Relaxed structures from a DFT study of interstitial H near the interface of nitrided SiO2 on 4H-SiC(11-20)

They can include metastable forms and reference structures, such as a clean host or a free molecule. Learned potentials proposed many of the starting structures, and made any amorphous part.

A periodic cell (C68H5N12O60Si107, charge -1), relaxed in r2SCAN:
252
Lattice="10.6618 0 0 0 10.0772 0 0.2082 1.0451 27.3764" pbc="T T T"
Si 2.631 0.169 0.599
C 2.718 2.13 0.555
Si 0.942 2.88 0.634
Si 8.011 0.4 0.727
Si 9.945 5.385 0.682
Si 6.192 7.816 0.71
C 6.298 9.69 0.69
Si 6.263 2.853 0.78
N 0.871 4.643 0.844
Si 4.582 5.286 0.775
Si 0.929 7.84 0.768
N 1 9.604 0.838
N 7.849 2.151 0.898
N 6.207 4.607 0.888
N 4.616 7.039 0.893
N 10.002 7.136 0.886
C 0.036 2.126 2.124
C 8.927 4.667 2.116
C 7.198 7.173 2.143
C 3.615 9.659 2.118
C 8.959 9.7 2.148
Si 0.072 0.236 2.167
Si 5.372 0.263 2.193
C 5.343 2.147 2.237
Si 3.579 2.745 2.201
Si 8.905 2.777 2.173
C 3.577 4.641 2.212
Si 1.814 5.271 2.2
Si 7.157 5.287 2.196
C 1.87 7.152 2.21
Si 3.641 7.752 2.204
Si 8.972 7.798 2.176
Si 2.719 0.216 3.71
Si 8.062 0.248 3.732
C 2.69 2.115 3.718
C 8.057 2.152 3.742
Si 0.915 2.749 3.719
C 0.928 4.643 3.74
Si 9.814 5.285 3.724
C 9.827 7.184 3.736
Si 0.952 7.792 3.749
Si 6.289 7.801 3.739
C 0.941 9.684 3.727
C 6.28 9.693 3.712
Si 6.265 2.772 3.762
C 6.277 4.665 3.752
Si 4.486 5.278 3.762
C 4.505 7.178 3.756
Si 0.059 0.232 5.272
Si 5.404 0.25 5.265
C 0.045 2.124 5.262
C 5.377 2.144 5.282
Si 3.596 2.752 5.272
Si 8.936 2.763 5.284
C 3.596 4.637 5.282
C 8.928 4.65 5.262
Si 1.819 5.268 5.285
Si 7.153 5.3 5.29
C 1.83 7.167 5.284
C 7.17 7.188 5.266
Si 3.612 7.797 5.291
Si 8.927 7.8 5.269
C 3.615 9.688 5.262
C 8.951 9.689 5.261
C 2.713 2.136 6.811
C 8.059 2.147 6.824
Si 0.935 2.742 6.807
Si 6.271 2.764 6.828
C 0.92 4.62 6.806
C 6.269 4.652 6.823
Si 4.486 5.281 6.824
Si 9.815 5.277 6.808
C 4.52 7.149 6.766
C 9.8 7.17 6.794
Si 0.892 7.792 6.79
C 0.94 9.677 6.815
C 6.314 9.73 6.768
Si 2.714 10.319 6.815
Si 8.068 10.333 6.803
Si 6.281 7.843 6.858
C 1.6 7.088 8.348
C 7.212 7.153 8.346
H 2.628 7.427 8.336
Si 5.425 10.271 8.347
C 5.394 2.141 8.354
C 10.721 2.122 8.356
Si 3.614 2.755 8.363
Si 8.947 2.758 8.365
C 8.942 4.639 8.355
C 3.584 4.662 8.36
Si 1.78 5.231 8.356
Si 7.169 5.28 8.357
Si 8.949 7.792 8.353
Si 4.336 8.074 8.363
C 8.948 9.688 8.356
C 3.589 9.771 8.357
Si 0.063 10.307 8.368
Si 6.296 7.843 9.842
C 2.71 2.138 9.918
C 8.056 2.146 9.909
Si 0.929 2.739 9.908
Si 6.269 2.766 9.882
C 0.919 4.618 9.908
C 6.27 4.654 9.896
Si 4.491 5.287 9.894
Si 9.812 5.271 9.902
C 9.809 7.167 9.909
Si 0.905 7.79 9.915
C 0.943 9.676 9.927
C 6.319 9.731 9.92
Si 2.717 10.319 9.903
Si 8.072 10.332 9.909
C 4.535 7.155 9.965
C 10.703 2.12 11.448
C 5.381 2.157 11.426
C 3.614 4.654 11.438
Si 1.829 5.263 11.422
Si 7.145 5.302 11.43
C 1.843 7.171 11.413
C 7.18 7.193 11.42
Si 3.627 7.8 11.443
Si 8.949 7.799 11.435
Si 5.412 10.335 11.416
Si 8.92 2.748 11.46
Si 3.592 2.767 11.454
C 8.917 4.64 11.451
C 3.616 9.699 11.453
C 8.949 9.692 11.452
Si 10.72 10.301 11.479
C 2.665 2.142 13.042
C 8.017 2.127 13.043
Si 0.89 2.719 13.009
Si 6.248 2.777 12.976
C 0.927 4.623 12.977
C 6.262 4.666 13.017
Si 4.477 5.293 12.992
Si 9.84 5.284 12.954
C 4.548 7.175 13.021
C 9.889 7.17 12.967
Si 0.994 7.786 12.972
Si 6.317 7.799 12.965
C 6.292 9.694 12.964
Si 2.709 10.335 13
Si 8.069 10.298 13.008
C 0.956 9.674 13.084
N 2.012 7.105 14.245
N 10.574 2.004 14.331
N 5.224 2.146 14.262
N 3.489 4.626 14.317
N 7.318 7.142 14.283
Si 1.879 5.37 14.406
Si 8.933 7.816 14.437
N 9.009 9.58 14.357
Si 5.346 10.458 14.37
Si 8.988 2.764 14.533
Si 3.641 2.874 14.463
C 8.993 4.668 14.546
Si 7.237 5.384 14.457
Si 3.589 7.822 14.476
C 3.65 9.688 14.486
Si 10.598 10.327 14.558
H 3.135 10.046 15.387
O 6.342 10.127 15.594
O 0.915 5.153 15.731
H 8.412 2.273 15.806
O 6.462 4.929 15.81
O 9.636 7.11 15.757
Si 9.975 5.498 15.908
O 4.174 7.323 15.916
O 3.143 2.522 15.999
O 0.44 9.898 16.085
O 4.153 4.685 17.136
Si 5.738 5.05 17.225
Si 6.394 10.015 17.168
Si 3.334 3.321 17.409
O 9.539 5.049 17.409
Si 4.637 7.595 17.432
O 5.141 9.116 17.641
O 7.776 9.335 17.591
Si 0.53 9.973 17.711
O 6.418 1.405 17.799
O 5.838 6.563 17.774
O 0.387 1.444 18.132
O 1.901 3.579 18.087
O 6.404 4 18.253
O 1.954 9.437 18.267
O 4.218 2.503 18.509
O 3.429 7.336 18.477
O 10.082 9.147 18.579
Si 5.825 2.567 18.718
Si 0.945 2.662 19.014
Si 9.874 5.022 18.984
Si 8.527 9.282 19.011
O 0.433 6.048 19.313
Si 2.743 8.514 19.341
O 10.326 3.541 19.453
O 7.887 8.024 19.799
O 8.62 5.491 19.909
O 8.263 10.589 19.947
O 3.933 9.331 20.066
O 6.3 2.336 20.232
O 1.816 2.152 20.275
O 1.784 7.914 20.504
Si 0.659 6.79 20.739
Si 8.432 6.864 20.769
Si 7.204 1.208 20.963
O 9.899 7.404 21.232
Si 4.557 9.784 21.479
O 6.143 10.15 21.458
Si 2.347 1.834 21.752
O 3.745 1.044 21.857
O 1.036 5.712 21.895
O 7.462 6.626 22.03
O 8.057 1.963 22.119
O 1.172 0.969 22.469
O 4.303 8.581 22.529
O 2.637 3.171 22.623
O 9.686 4.114 22.64
O 7.005 4.22 22.934
Si 8.329 3.278 23.036
Si 0.181 5.158 23.161
Si 6.839 5.797 23.291
O 5.301 6.305 23.548
Si 4.938 7.883 23.838
O 10.172 6.369 23.964
O 6.392 8.532 24.047
Si 1.02 10.841 24.067
Si 2.313 3.395 24.196
O 1.205 4.552 24.245
O 10.13 10.719 24.428
O 1.911 9.588 24.515
O 8.587 2.79 24.564
O 7.688 5.985 24.664
O 1.639 2.062 24.813
O 8.882 8.262 25.038
O 7.557 10.527 24.996
O 3.603 3.743 25.082
Si 9.095 6.663 25.115
O 4.003 8.222 25.125
Si 8.892 1.333 25.191
Si 7.427 8.938 25.194
Si 2.848 9.173 25.77
Si 4.041 3.992 26.62
O 9.537 6.123 26.571
O 6.898 8.402 26.612
O 3.39 10.494 26.604
O 9.166 1.313 26.773
O 5.595 3.475 26.821
H 0.411 3.616 26.772
O 4.109 5.621 26.835
O 1.88 8.367 26.784
H 5.97 11.082 27.175

A periodic cell (C68H5N12O60Si107, net moment 1 μB), relaxed in r2SCAN:
252
Lattice="10.6618 0 0 0 10.0772 0 0.2082 1.0451 27.3764" pbc="T T T"
Si 2.633 0.174 0.588
C 2.723 2.135 0.55
Si 0.946 2.885 0.628
Si 8.014 0.404 0.722
Si 9.948 5.389 0.677
Si 6.196 7.819 0.706
C 6.302 9.692 0.695
Si 6.266 2.857 0.774
N 0.874 4.647 0.847
Si 4.586 5.289 0.768
Si 0.933 7.846 0.766
N 1.003 9.609 0.844
N 7.851 2.155 0.902
N 6.21 4.609 0.891
N 4.622 7.041 0.901
N 10.007 7.14 0.895
C 0.038 2.132 2.124
C 8.931 4.671 2.119
C 7.202 7.174 2.148
C 3.617 9.661 2.117
Si 0.072 0.243 2.163
Si 5.374 0.267 2.192
C 5.345 2.151 2.236
Si 3.58 2.75 2.192
Si 8.91 2.781 2.169
C 3.582 4.648 2.21
Si 1.817 5.277 2.198
Si 7.162 5.288 2.192
C 1.872 7.158 2.215
Si 3.643 7.756 2.199
Si 8.977 7.803 2.176
C 8.96 9.704 2.152
Si 2.709 0.232 3.689
Si 8.069 0.252 3.73
C 2.683 2.115 3.703
C 8.064 2.156 3.745
Si 0.915 2.758 3.714
C 0.93 4.651 3.742
Si 9.819 5.286 3.72
C 9.827 7.187 3.745
Si 0.953 7.797 3.749
Si 6.297 7.802 3.728
C 0.934 9.689 3.733
C 6.287 9.69 3.72
Si 6.272 2.769 3.753
C 6.281 4.668 3.757
Si 4.491 5.281 3.754
C 4.513 7.183 3.766
C 3.571 4.611 5.236
C 3.603 9.726 5.244
Si 0.061 0.244 5.277
Si 5.399 0.245 5.259
C 0.05 2.139 5.269
C 5.391 2.123 5.268
Si 3.595 2.714 5.265
Si 8.939 2.768 5.285
C 8.938 4.658 5.269
Si 1.82 5.279 5.28
Si 7.164 5.29 5.286
C 1.843 7.178 5.286
C 7.171 7.186 5.277
Si 8.951 7.804 5.282
Si 3.6 7.858 5.257
C 8.947 9.691 5.273
C 2.696 2.122 6.819
C 8.067 2.136 6.827
Si 6.274 2.726 6.823
Si 0.934 2.759 6.816
Si 4.491 4.611 6.824
C 6.328 4.624 6.825
C 0.942 4.652 6.823
Si 9.827 5.284 6.816
H 4.502 6.361 6.82
C 9.834 7.177 6.821
C 4.503 7.444 6.829
Si 0.947 7.8 6.821
Si 6.316 7.862 6.813
C 0.941 9.685 6.826
C 6.297 9.729 6.812
Si 2.71 10.323 6.814
Si 8.074 10.335 6.818
C 7.168 7.183 8.345
C 5.391 2.125 8.375
C 10.715 2.138 8.363
Si 3.601 2.723 8.371
Si 8.938 2.764 8.37
C 3.575 4.62 8.413
C 8.939 4.653 8.361
Si 1.825 5.284 8.363
Si 7.165 5.288 8.362
C 1.841 7.181 8.355
Si 8.949 7.801 8.358
Si 3.596 7.859 8.398
C 3.599 9.729 8.377
C 8.947 9.689 8.362
Si 5.393 10.326 8.361
Si 10.721 10.321 8.374
C 2.703 2.132 9.933
C 8.045 2.14 9.913
Si 0.931 2.759 9.909
Si 6.268 2.765 9.899
C 0.935 4.649 9.9
C 6.271 4.658 9.897
Si 4.497 5.287 9.902
Si 9.822 5.277 9.903
C 4.508 7.186 9.903
C 9.838 7.173 9.892
Si 0.953 7.797 9.896
Si 6.287 7.803 9.888
C 0.944 9.686 9.927
C 6.281 9.687 9.887
Si 2.714 10.33 9.928
Si 8.057 10.322 9.902
C 10.703 2.133 11.447
C 5.382 2.152 11.429
C 8.922 4.644 11.449
C 3.62 4.663 11.441
Si 1.833 5.271 11.432
Si 7.15 5.289 11.44
C 1.849 7.178 11.418
C 7.177 7.184 11.419
Si 8.964 7.803 11.429
C 8.94 9.694 11.446
Si 5.399 10.326 11.418
Si 8.92 2.75 11.466
Si 3.592 2.77 11.463
Si 3.63 7.802 11.455
C 3.612 9.698 11.464
Si 10.716 10.312 11.48
C 2.666 2.148 13.047
C 8.019 2.129 13.045
Si 0.891 2.724 13.016
Si 6.25 2.774 12.986
C 0.931 4.629 12.98
C 6.265 4.664 13.019
Si 4.481 5.292 13.003
Si 9.843 5.286 12.961
C 4.554 7.175 13.02
C 9.888 7.174 12.96
Si 0.995 7.792 12.976
Si 6.319 7.801 12.978
C 6.293 9.695 12.957
Si 2.706 10.34 13.013
Si 8.07 10.302 13.014
C 0.951 9.68 13.082
N 2.014 7.109 14.242
N 10.574 2.007 14.33
N 5.225 2.145 14.264
N 3.491 4.629 14.319
N 7.323 7.141 14.278
Si 1.881 5.373 14.415
Si 8.936 7.82 14.44
N 9.01 9.582 14.352
Si 5.348 10.459 14.377
Si 8.99 2.768 14.542
Si 3.643 2.876 14.476
C 8.997 4.671 14.548
Si 7.24 5.382 14.467
Si 3.589 7.824 14.484
C 3.651 9.689 14.49
Si 10.599 10.331 14.568
H 3.142 10.044 15.397
O 6.351 10.116 15.586
O 0.917 5.157 15.733
H 8.41 2.274 15.81
O 6.459 4.93 15.81
O 9.643 7.113 15.751
Si 9.977 5.501 15.919
O 4.183 7.317 15.91
O 3.144 2.522 16.004
O 0.443 9.895 16.083
O 4.154 4.682 17.134
Si 5.737 5.048 17.232
Si 6.396 10.014 17.168
Si 3.334 3.321 17.421
O 9.534 5.053 17.411
Si 4.638 7.593 17.433
O 5.137 9.117 17.627
O 7.776 9.333 17.591
Si 0.532 9.971 17.716
O 6.412 1.409 17.781
O 5.841 6.563 17.772
O 0.385 1.444 18.121
O 1.898 3.578 18.086
O 6.408 3.996 18.253
O 1.957 9.438 18.266
O 4.219 2.503 18.515
O 3.423 7.333 18.466
O 10.082 9.142 18.574
Si 5.828 2.563 18.72
Si 0.94 2.658 19.013
Si 9.869 5.02 18.991
Si 8.528 9.277 19.013
O 0.43 6.044 19.314
Si 2.744 8.509 19.341
O 10.318 3.535 19.448
O 7.887 8.019 19.796
O 8.614 5.487 19.912
O 8.266 10.585 19.946
O 3.943 9.314 20.062
O 6.306 2.327 20.229
O 1.81 2.144 20.271
O 1.783 7.91 20.501
Si 0.658 6.786 20.74
Si 8.43 6.861 20.772
Si 7.207 1.201 20.966
O 9.898 7.4 21.233
Si 4.56 9.777 21.477
O 6.146 10.143 21.458
Si 2.348 1.827 21.746
O 3.745 1.037 21.845
O 1.037 5.708 21.894
O 7.461 6.625 22.034
O 8.058 1.957 22.123
O 1.174 0.965 22.467
O 4.302 8.58 22.533
O 2.64 3.165 22.617
O 9.687 4.11 22.64
O 7.005 4.216 22.937
Si 8.329 3.275 23.036
Si 0.183 5.152 23.159
Si 6.839 5.792 23.292
O 5.302 6.302 23.555
Si 4.94 7.88 23.838
O 10.177 6.362 23.967
O 6.393 8.531 24.052
Si 1.023 10.839 24.064
Si 2.317 3.389 24.187
O 1.206 4.544 24.243
O 10.135 10.716 24.433
O 1.91 9.582 24.517
O 8.589 2.789 24.567
O 7.688 5.982 24.668
O 1.65 2.056 24.813
O 8.887 8.259 25.041
O 7.561 10.525 25.01
O 3.607 3.744 25.076
Si 9.097 6.659 25.11
O 4.009 8.22 25.132
Si 8.896 1.333 25.19
Si 7.432 8.935 25.192
Si 2.851 9.171 25.764
Si 4.045 3.996 26.608
O 9.536 6.125 26.575
O 6.908 8.399 26.618
O 3.393 10.492 26.604
O 9.172 1.317 26.776
O 5.598 3.478 26.82
H 0.409 3.621 26.77
O 4.114 5.625 26.833
O 1.888 8.369 26.791
H 5.971 11.084 27.18

A periodic cell (C68H5N12O60Si107, net moment 1 μB), relaxed in r2SCAN:
252
Lattice="10.6618 0 0 0 10.0772 0 0.2082 1.0451 27.3764" pbc="T T T"
Si 2.631 0.172 0.59
C 2.72 2.132 0.554
Si 0.944 2.882 0.627
Si 8.012 0.402 0.718
Si 9.946 5.387 0.673
Si 6.192 7.819 0.701
C 6.299 9.692 0.691
Si 6.264 2.856 0.773
N 0.871 4.645 0.845
Si 4.583 5.288 0.769
Si 0.931 7.843 0.762
N 1.002 9.606 0.841
N 7.849 2.153 0.9
N 6.207 4.608 0.888
N 4.619 7.04 0.898
N 10.004 7.138 0.887
C 0.037 2.129 2.124
C 8.929 4.67 2.115
C 7.199 7.175 2.142
C 3.615 9.662 2.12
C 8.959 9.703 2.148
Si 0.072 0.24 2.162
Si 5.372 0.267 2.189
C 5.343 2.15 2.236
Si 3.579 2.747 2.194
Si 8.907 2.779 2.167
C 3.577 4.644 2.212
Si 1.814 5.274 2.195
Si 7.159 5.288 2.189
C 1.87 7.154 2.211
Si 3.64 7.756 2.199
Si 8.975 7.801 2.169
Si 2.718 0.221 3.703
Si 8.066 0.251 3.725
C 2.691 2.12 3.72
C 8.058 2.154 3.741
Si 0.915 2.752 3.714
C 0.929 4.645 3.741
Si 9.816 5.285 3.717
C 9.83 7.186 3.736
Si 0.955 7.794 3.744
Si 6.289 7.804 3.722
C 0.94 9.686 3.73
C 6.282 9.695 3.717
Si 6.266 2.773 3.755
C 6.277 4.666 3.75
Si 4.487 5.279 3.755
C 4.507 7.18 3.758
Si 0.059 0.237 5.27
Si 5.399 0.25 5.262
C 0.045 2.126 5.263
C 5.379 2.144 5.284
Si 3.596 2.756 5.269
Si 8.935 2.763 5.279
C 3.598 4.646 5.286
C 8.928 4.651 5.261
Si 1.817 5.269 5.282
Si 7.156 5.292 5.28
C 1.833 7.169 5.288
C 7.177 7.184 5.253
Si 3.612 7.804 5.283
Si 8.936 7.803 5.262
C 3.615 9.691 5.261
C 8.947 9.691 5.265
C 2.713 2.137 6.815
C 8.053 2.146 6.824
Si 0.93 2.743 6.805
Si 6.274 2.773 6.818
C 0.918 4.62 6.805
C 6.269 4.66 6.822
Si 4.488 5.281 6.824
Si 9.813 5.276 6.805
C 4.538 7.167 6.779
C 9.795 7.172 6.797
Si 0.888 7.796 6.785
Si 6.314 7.822 6.806
C 0.944 9.681 6.821
C 6.297 9.713 6.792
Si 2.718 10.321 6.806
Si 8.067 10.331 6.807
C 1.585 7.083 8.348
C 7.187 7.171 8.346
H 2.624 7.388 8.321
Si 5.428 10.344 8.348
C 10.715 2.126 8.357
C 5.392 2.165 8.354
Si 3.603 2.766 8.363
Si 8.941 2.76 8.366
C 8.937 4.646 8.356
C 3.582 4.672 8.361
Si 1.77 5.223 8.357
Si 7.164 5.284 8.358
Si 8.946 7.797 8.354
Si 4.236 8.039 8.367
C 8.946 9.689 8.357
C 3.618 9.765 8.358
Si 10.722 10.313 8.369
C 2.71 2.14 9.916
C 8.05 2.145 9.911
Si 0.925 2.74 9.911
Si 6.271 2.775 9.893
C 0.917 4.618 9.911
C 6.27 4.661 9.899
Si 4.492 5.285 9.896
Si 9.809 5.27 9.907
C 9.806 7.168 9.908
Si 0.903 7.794 9.921
Si 6.326 7.823 9.891
C 0.947 9.68 9.924
C 6.301 9.715 9.898
Si 2.721 10.322 9.914
Si 8.071 10.33 9.907
C 4.55 7.172 9.955
C 10.702 2.122 11.449
C 5.383 2.158 11.425
C 3.615 4.662 11.436
Si 1.827 5.263 11.428
Si 7.147 5.294 11.443
C 1.846 7.173 11.411
C 7.186 7.189 11.435
Si 8.958 7.802 11.444
Si 5.408 10.335 11.42
Si 8.92 2.748 11.468
Si 3.592 2.77 11.458
C 8.917 4.64 11.454
Si 3.627 7.807 11.454
C 3.616 9.701 11.456
C 8.946 9.694 11.45
Si 10.72 10.306 11.484
C 2.667 2.147 13.042
C 8.018 2.129 13.046
Si 0.89 2.721 13.015
Si 6.25 2.777 12.984
C 0.928 4.626 12.979
C 6.262 4.667 13.02
Si 4.478 5.295 12.999
Si 9.841 5.284 12.963
C 4.549 7.178 13.02
C 9.891 7.172 12.968
Si 0.996 7.789 12.979
Si 6.316 7.803 12.983
C 6.293 9.697 12.96
Si 2.708 10.34 13.009
Si 8.071 10.302 13.017
C 0.955 9.677 13.083
N 2.014 7.107 14.243
N 10.575 2.006 14.33
N 5.224 2.147 14.261
N 3.49 4.628 14.315
N 7.321 7.142 14.285
Si 1.88 5.371 14.413
Si 8.935 7.819 14.446
N 9.011 9.581 14.355
Si 5.348 10.46 14.378
Si 8.99 2.767 14.543
Si 3.642 2.876 14.472
C 8.995 4.67 14.55
Si 7.238 5.383 14.47
Si 3.589 7.824 14.485
C 3.651 9.69 14.487
Si 10.6 10.33 14.569
H 3.139 10.047 15.391
O 6.35 10.12 15.588
O 0.916 5.155 15.732
H 8.411 2.271 15.81
O 6.458 4.927 15.812
O 9.642 7.111 15.758
Si 9.976 5.499 15.921
O 4.181 7.319 15.911
O 3.142 2.522 16
O 0.444 9.894 16.084
O 4.151 4.681 17.132
Si 5.735 5.047 17.234
Si 6.396 10.014 17.169
Si 3.332 3.32 17.418
O 9.534 5.047 17.412
Si 4.637 7.593 17.435
O 5.138 9.117 17.629
O 7.776 9.332 17.59
Si 0.531 9.97 17.718
O 6.414 1.409 17.784
O 5.839 6.562 17.772
O 0.384 1.443 18.123
O 1.896 3.576 18.084
O 6.404 3.997 18.256
O 1.957 9.437 18.267
O 4.218 2.5 18.511
O 3.423 7.333 18.468
O 10.082 9.141 18.574
Si 5.826 2.562 18.721
Si 0.94 2.657 19.014
Si 9.87 5.018 18.992
Si 8.527 9.276 19.013
O 0.429 6.043 19.313
Si 2.743 8.509 19.343
O 10.319 3.534 19.451
O 7.886 8.017 19.795
O 8.613 5.485 19.911
O 8.264 10.584 19.945
O 3.941 9.316 20.063
O 6.302 2.325 20.23
O 1.813 2.145 20.27
O 1.781 7.91 20.501
Si 0.657 6.786 20.739
Si 8.429 6.86 20.771
Si 7.205 1.2 20.965
O 9.896 7.399 21.232
Si 4.559 9.777 21.477
O 6.145 10.141 21.459
Si 2.349 1.828 21.746
O 3.746 1.038 21.846
O 1.036 5.707 21.893
O 7.459 6.624 22.032
O 8.057 1.956 22.121
O 1.174 0.965 22.466
O 4.299 8.578 22.532
O 2.639 3.165 22.618
O 9.685 4.11 22.637
O 7.004 4.214 22.935
Si 8.328 3.274 23.034
Si 0.181 5.152 23.157
Si 6.836 5.791 23.29
O 5.3 6.301 23.553
Si 4.939 7.879 23.836
O 10.174 6.363 23.964
O 6.392 8.53 24.046
Si 1.022 10.838 24.063
Si 2.313 3.389 24.188
O 1.204 4.545 24.243
O 10.134 10.713 24.431
O 1.912 9.583 24.516
O 8.589 2.788 24.564
O 7.686 5.98 24.666
O 1.646 2.056 24.813
O 8.885 8.258 25.04
O 7.559 10.524 25.005
O 3.602 3.742 25.079
Si 9.094 6.658 25.108
O 4.01 8.22 25.131
Si 8.895 1.331 25.186
Si 7.43 8.934 25.188
Si 2.852 9.171 25.764
Si 4.041 3.994 26.61
O 9.534 6.121 26.571
O 6.901 8.4 26.612
O 3.393 10.491 26.607
O 9.17 1.316 26.773
O 5.594 3.476 26.821
H 0.408 3.616 26.77
O 4.108 5.622 26.836
O 1.887 8.367 26.787
H 5.97 11.085 27.176
